Relaxed crystal structures

Li2Se2 (P-1), relaxed in r2SCAN:
{"group": "P-1", "cell": {"a": 4.384, "b": 4.563, "c": 5.371, "alpha": 107.81, "beta": 97.01, "gamma": 119.24}, "sites": [["Li", "2i", 0.1396, 0.3965, 0.2449], ["Se", "2i", 0.4476, 0.0344, 0.2234]]}

Li2Sn2Se3 (P-1), relaxed in r2SCAN:
{"group": "P-1", "cell": {"a": 7.127, "b": 7.301, "c": 9.764, "alpha": 76.3, "beta": 119.11, "gamma": 120.08}, "sites": [["Li", "2i", 0.7169, -0.0048, 0.1252], ["Li", "2i", -0.171, 0.6345, 0.0067], ["Sn", "2i", 0.4381, 0.6811, 0.3671], ["Sn", "2i", 0.7488, 0.318, 0.3656], ["Se", "2i", 0.3595, -0.0067, 0.1651], ["Se", "2i", -0.0043, 0.3834, 0.2027], ["Se", "2i", 0.6043, 0.6077, 0.1975]]}
